Relaxed structures: amorphous Fe56B24Co20

A learned potential made each cell by melting and quenching, and DFT then relaxed it at 0 K.

A cell of the glass, with its volume free (24 B, 20 Co and 56 Fe atoms), relaxed in r2SCAN:
100
Lattice="10.0278 0 0 0 10.0278 0 0 0 10.0278" pbc="T T T"
Co 3.629 6.325 0.004
Fe 6.257 8.837 0.148
Fe 0.201 9.427 0.081
Co 5.015 2.808 0.284
B 8.937 1.008 0.57
Co 3.835 8.743 0.577
B 8.169 9.439 0.643
Fe 0.618 3.899 0.658
Fe 6.884 1.191 1.064
B 2.269 7.536 1.088
Fe 6.827 4.332 1.223
Fe 0.673 1.667 1.316
B 8.852 4.464 1.424
Fe 8.154 6.696 1.448
Fe 5.69 6.816 1.541
Fe 4.578 0.732 1.592
Fe 0.323 7.708 1.798
Fe 2.172 5.467 1.922
B 0.071 5.576 1.889
B 3.742 6.926 1.929
Fe 2.785 2.644 2.008
Fe 1.952 9.752 1.958
Fe 4.497 4.635 2.06
B 5.469 2.584 2.206
Fe 8.582 2.52 2.435
Fe 7.008 9.05 2.427
Fe 9.172 10.022 2.384
Co 4.743 8.698 2.822
B 6.387 5.478 2.98
Fe 0.572 3.759 3.127
Co 2.491 7.827 3.181
B 8.907 7.698 3.331
Fe 8.557 5.225 3.359
Fe 6.573 1.165 3.649
Co 6.568 3.616 3.581
Co 3.371 0.519 3.68
Co 0.778 1.446 3.699
Fe 0.787 6.345 3.827
Fe 6.941 7.193 3.832
Fe 4.556 6.416 3.888
Co 4.446 2.659 4.014
Fe 2.726 4.513 4.063
Fe 0.497 9.078 4.075
B 8.783 1.046 4.163
B 2.48 2.361 4.269
Fe 8.228 9.148 4.651
Fe 8.68 2.994 4.936
B 9.96 4.771 4.934
B 2.658 6.647 4.942
Fe 5.796 9.097 4.905
Co 3.474 8.612 5.134
Fe 7.057 5.234 5.235
Fe 9.131 6.779 5.417
Fe 2.182 0.663 5.709
Fe 1.258 3.197 5.713
Fe 4.22 4.749 5.783
B 7.281 7.738 5.819
Co 7.421 0.944 5.901
B 3.431 2.651 5.876
Fe 6.062 2.971 5.85
Fe 1.277 8.154 6.04
Fe 9.837 0.888 6.068
Co 4.722 0.867 6.206
Fe 1.485 5.519 6.162
Co 5.442 6.962 6.154
B 4.641 8.786 6.704
Fe 9.057 4.563 6.835
B 5.968 5.045 6.887
Fe 3.123 7.065 7.049
Fe 8.863 8.755 6.958
B 0.049 2.625 7.15
B 2.796 4.094 7.31
Fe 7.603 6.483 7.409
Fe 6.546 9.096 7.377
B 6.299 1.323 7.521
Fe 8.111 2.485 7.589
Co 3.13 9.596 7.626
Fe 2.289 2.005 7.746
Fe 4.66 2.922 7.845
Fe 0.214 6.731 7.793
Co 0.807 9.687 7.834
Fe 4.385 5.378 8.074
Co 0.891 4.108 8.286
B 2.244 5.676 8.349
Fe 6.659 4.189 8.581
Fe 4.748 7.949 8.589
Co 7.84 0.426 8.86
Fe 4.896 0.601 8.92
Co 0.091 1.641 8.926
Co 2.044 8.05 9.036
B 6.505 2.108 9.105
Fe 8.73 5.254 9.349
Fe 8.559 7.868 9.277
Fe 6.441 6.468 9.43
B 1.706 2.507 9.736
Fe 3.041 4.014 9.653
Co 2.614 0.75 9.845
Fe 8.401 2.913 9.995
B 5.121 4.86 10.016
Fe 0.957 6.207 10.007

A cell of the glass, with its volume free (24 B, 20 Co and 56 Fe atoms), relaxed in r2SCAN:
100
Lattice="10.0279 0 0 0 10.0279 0 0 0 10.0279" pbc="T T T"
Fe 2.391 0.178 0.007
Fe 6.698 4.892 0.228
Fe 6.4 0.111 0.269
Fe 0.666 6.488 0.267
B 4.991 6.443 0.41
B 0.689 8.718 0.415
Fe 4.07 4.419 0.464
Fe 9.917 2.108 0.578
Co 8.67 8.886 0.554
B 4.38 0.176 0.819
Fe 4.654 2.164 1.063
Co 2.264 2.335 1.11
Fe 8.491 6.348 1.25
B 2.266 5.415 1.265
Co 2.348 8.085 1.38
Fe 4.701 8.336 1.387
B 6.829 8.606 1.615
Fe 8.088 0.713 1.904
Co 8.177 3.643 1.88
Fe 0.505 4.329 1.903
Co 0.663 0.228 2.023
B 6.44 2.25 1.957
Co 6.376 6.59 1.973
Fe 10.003 7.844 2.236
Fe 4.081 6.197 2.366
Fe 3.116 0.392 2.484
Co 5.784 4.138 2.503
B 9.506 2.273 2.603
Fe 3.115 4.066 2.679
Fe 5.657 0.272 2.791
B 7.424 5.155 2.956
Fe 1.666 6.419 3.088
B 5.728 8.061 3.083
B 1.645 8.607 3.229
Fe 7.873 8.469 3.385
Fe 1.512 2.251 3.462
Co 7.431 2.289 3.653
B 1.395 4.319 3.743
Fe 3.675 8.345 3.707
Fe 4.674 2.465 3.827
Fe 8.944 6.134 3.838
B 7.369 0.346 4.072
Fe 9.38 0.831 4.115
B 4.727 4.672 4.116
Fe 9.513 3.641 4.217
Fe 6.187 6.371 4.404
Co 1.702 0.091 4.504
Fe 9.938 8.529 4.591
Fe 3.689 6.314 4.888
Fe 5.932 8.873 4.902
Fe 3.928 0.407 4.969
Fe 6.994 4.176 4.996
Fe 2.979 3.908 5.128
Co 1.088 5.539 5.18
B 0.411 2.205 5.3
Co 6.116 1.364 5.386
Fe 1.881 7.832 5.818
Co 2.305 1.907 5.907
B 9.931 6.892 5.88
Fe 7.971 7.408 5.896
B 4.025 8.374 5.853
Fe 7.959 9.755 5.951
Fe 8.394 2.339 6.133
Fe 8.888 5.147 6.154
Fe 5.04 4.694 6.321
B 2.522 5.429 6.432
Fe 0.349 0.569 6.471
B 6.866 5.744 6.616
B 6.276 2.934 6.66
Co 0.799 3.602 6.743
Fe 4.324 2.155 6.816
Co 5.096 9.763 6.918
Co 5.832 7.51 6.99
Fe 2.66 9.814 7.247
Fe 9.902 8.402 7.27
Fe 3.505 6.929 7.366
B 8.742 0.631 7.652
Fe 0.952 5.993 7.742
Co 7.405 4.102 7.823
Fe 6.786 1.294 7.912
Fe 3.179 4.281 7.923
B 9.476 4.488 7.947
Co 1.881 1.903 8.35
Fe 7.853 8.935 8.279
Fe 9.342 2.456 8.379
Fe 8.229 6.39 8.378
Co 5.313 5.759 8.541
B 5.94 9.257 8.543
Fe 5.339 3.279 8.7
Fe 1.738 8.109 8.754
Fe 4.501 0.922 8.911
Fe 0.211 0.086 9.048
Fe 4.2 8.414 9.163
B 3.378 2.743 9.41
B 8.313 0.737 9.49
Fe 1.48 4.091 9.571
Co 3.027 6.293 9.643
Co 9.083 4.475 9.847
Fe 6.576 7.592 9.756
Fe 7.259 2.494 10.019

A cell of the glass, with its volume free (24 B, 20 Co and 56 Fe atoms), relaxed in r2SCAN:
100
Lattice="10.0236 0 0 0 10.0236 0 0 0 10.0236" pbc="T T T"
Fe 9.628 9.536 0.041
Fe 3.972 3.904 0.08
Co 0.516 5.977 0.21
Fe 2.876 6.316 0.222
B 6.378 7.999 0.153
Fe 2.421 0.143 0.311
B 5.732 2.486 0.381
B 0.308 3.886 0.646
Fe 5.121 6.352 0.645
Fe 5.162 9.933 0.604
Fe 8.085 3.295 0.822
B 3.427 8.275 0.936
Fe 2.018 2.407 1.014
B 8.69 1.04 1.141
Fe 7.392 6.089 1.149
Co 7.548 9.252 1.111
B 0.545 0.728 1.412
Fe 1.265 8.395 1.51
Co 4.29 1.993 1.784
Co 1.969 4.688 1.815
B 3.97 5.127 1.791
Co 5.938 3.955 1.941
Co 6.885 1.522 1.967
Co 9.381 4.956 2.14
Fe 8.992 7.555 2.182
Fe 5.535 8.16 2.188
Fe 9.799 2.502 2.348
B 0.872 6.445 2.287
Fe 3.092 6.914 2.705
Co 3.509 9.424 2.692
B 5.247 0.462 2.81
Fe 9.208 9.929 2.9
Fe 1.522 0.609 3.216
B 7.755 3.514 3.186
Fe 5.378 6.03 3.181
Fe 4.002 4.064 3.534
Co 6.908 9.487 3.495
Co 1.836 3.069 3.664
Fe 7.723 5.645 3.779
B 9.718 6.254 3.859
Fe 0.913 8.056 3.856
Fe 3.626 1.527 3.968
Fe 5.97 2.168 4.036
B 6.166 4.262 4.018
Fe 1.586 5.442 3.99
B 6.603 7.527 4.114
Co 8.311 1.708 4.226
B 0.293 1.939 4.37
Co 9.599 4.015 4.384
Fe 4.47 7.754 4.744
Co 8.605 7.885 4.704
B 2.47 7.194 4.854
Fe 5.173 10.016 4.938
B 7.984 9.864 5.031
Co 9.979 0.05 5.27
B 3.159 3.257 5.329
Fe 2.465 9.332 5.267
Fe 7.552 3.598 5.522
Fe 3.467 5.511 5.593
Fe 6.127 5.994 5.616
Co 1.903 1.652 5.664
Fe 5.129 3.677 5.837
Co 0.736 6.551 5.912
Fe 1.358 4.03 6.08
Fe 6.518 8.469 6.119
Fe 9.676 2.339 6.349
Fe 7.148 1.16 6.516
Fe 4.143 1.503 6.48
B 8.447 9.148 6.547
B 4.384 8.91 6.607
Co 9.224 4.84 6.742
B 1.004 0.416 6.916
B 4.922 7.208 6.872
Fe 2.871 7.487 6.922
Fe 8.35 7.005 7.039
Fe 0.294 8.488 7.221
Co 6.892 4.838 7.391
Fe 3.253 3.527 7.503
Fe 2.801 9.8 7.731
Co 5.446 0.124 7.834
Co 9.162 0.62 7.827
Fe 1.992 5.639 8.029
Fe 5.705 2.793 8.066
Fe 8.199 2.956 8.113
Fe 4.513 5.486 8.062
B 0.081 6.439 8.125
Fe 1.769 1.921 8.203
Fe 0.46 3.838 8.549
Fe 6.449 6.788 8.534
Fe 7.418 9.08 8.5
B 0.952 0.043 8.653
Fe 4.369 8.222 8.933
Fe 8.559 5.197 9.118
Fe 4.045 1.533 9.207
Fe 1.596 8.041 9.172
Fe 7.268 1.265 9.492
Fe 6.326 4.436 9.628
Fe 8.822 7.474 9.598
Fe 9.96 1.912 9.784
B 1.905 4.391 9.839

A cell of the glass, with its volume free (24 B, 20 Co and 56 Fe atoms), relaxed in r2SCAN:
100
Lattice="10.0534 0 0 0 10.0534 0 0 0 10.0534" pbc="T T T"
Co 5.392 0.803 0.243
B 4.213 9.135 0.198
Co 1.922 2.189 0.316
Co 2.211 9.378 0.503
Fe 7.942 0.256 0.583
Fe 1.556 6.689 0.736
B 0.387 0.705 0.778
Co 6.17 8.733 0.863
Fe 4.097 4.697 1.028
Co 6.448 6.461 1.005
B 1.947 4.638 1.089
Fe 10.043 8.663 1.122
Co 8.857 6.2 1.169
Fe 4.092 7.224 1.198
B 8.912 4.041 1.264
Co 5.69 3.09 1.436
Co 7.751 2.379 1.715
Co 8.056 8.178 2.205
Fe 4.052 1.647 2.266
Co 0.064 2.673 2.26
Fe 4.228 9.366 2.326
Fe 1.63 0.633 2.419
Co 2.304 3.227 2.435
Fe 0.437 5.056 2.467
B 0.204 7.148 2.503
Fe 6.449 0.49 2.569
Fe 2.131 8.227 2.631
Fe 9.008 0.5 2.817
Co 5.486 5.371 2.842
Fe 7.82 4.488 2.946
Fe 2.952 5.676 2.885
B 4.233 3.697 2.984
Co 5.88 7.756 3.178
Fe 0.112 8.878 3.895
Fe 5.909 2.647 4.023
Fe 8.819 6.455 3.986
Fe 8.504 2.425 4.192
B 9.667 4.358 4.27
Co 1.202 6.75 4.309
Fe 2.945 0.14 4.375
Fe 1.719 4.244 4.444
Fe 3.86 7.561 4.363
B 7.236 0.752 4.483
Fe 0.899 1.599 4.521
Co 3.345 2.467 4.501
Fe 7.593 8.617 4.524
Fe 5.389 9.898 4.628
B 2.02 8.488 4.805
Fe 4.369 4.662 4.863
Fe 6.437 6.008 4.928
B 2.794 5.886 5.18
Co 8.922 0.345 5.486
B 5.658 8.015 5.513
B 4.386 1.2 5.729
B 6.08 3.956 5.706
Fe 8.083 4.281 5.662
Fe 0.32 3.331 6.022
Fe 0.147 5.705 6.023
B 8.214 6.275 6.061
Fe 6.831 2.006 6.221
Fe 1.043 9.601 6.223
B 8.804 2.167 6.344
Fe 9.273 8.006 6.426
Fe 4.456 6.519 6.556
Fe 2.112 7.408 6.571
Fe 3.961 9.151 6.558
Fe 2.52 1.44 6.693
Co 4.554 2.994 6.687
B 0.278 1.39 6.806
Fe 2.56 4.438 6.782
Fe 6.973 9.387 6.752
Co 6.757 7.108 7.106
Fe 5.319 0.857 7.64
B 0.254 4.542 7.697
Fe 6.388 4.532 7.68
B 2.273 9.341 7.801
Co 8.625 0.638 7.951
Fe 8.623 3.404 7.965
B 3.098 6.056 7.98
Fe 1.078 2.835 8.231
Fe 8.673 5.9 8.206
B 3.071 2.696 8.253
Fe 1.143 6.186 8.299
Fe 0.487 8.393 8.507
Fe 0.994 0.661 8.644
Co 5.441 8.402 8.683
Fe 3.13 7.84 8.913
B 6.813 9.966 8.905
Fe 3.434 0.616 8.966
Fe 4.852 5.875 9.027
B 6.804 6.431 9.008
Fe 6.961 2.112 9.078
Fe 4.821 3.155 9.225
Fe 2.684 4.499 9.237
Fe 8.124 8.174 9.243
B 9.544 9.902 9.563
B 9.843 6.876 9.673
Fe 0.182 4.592 9.89
Fe 9.343 2.281 9.989
Fe 7.281 4.445 10.03
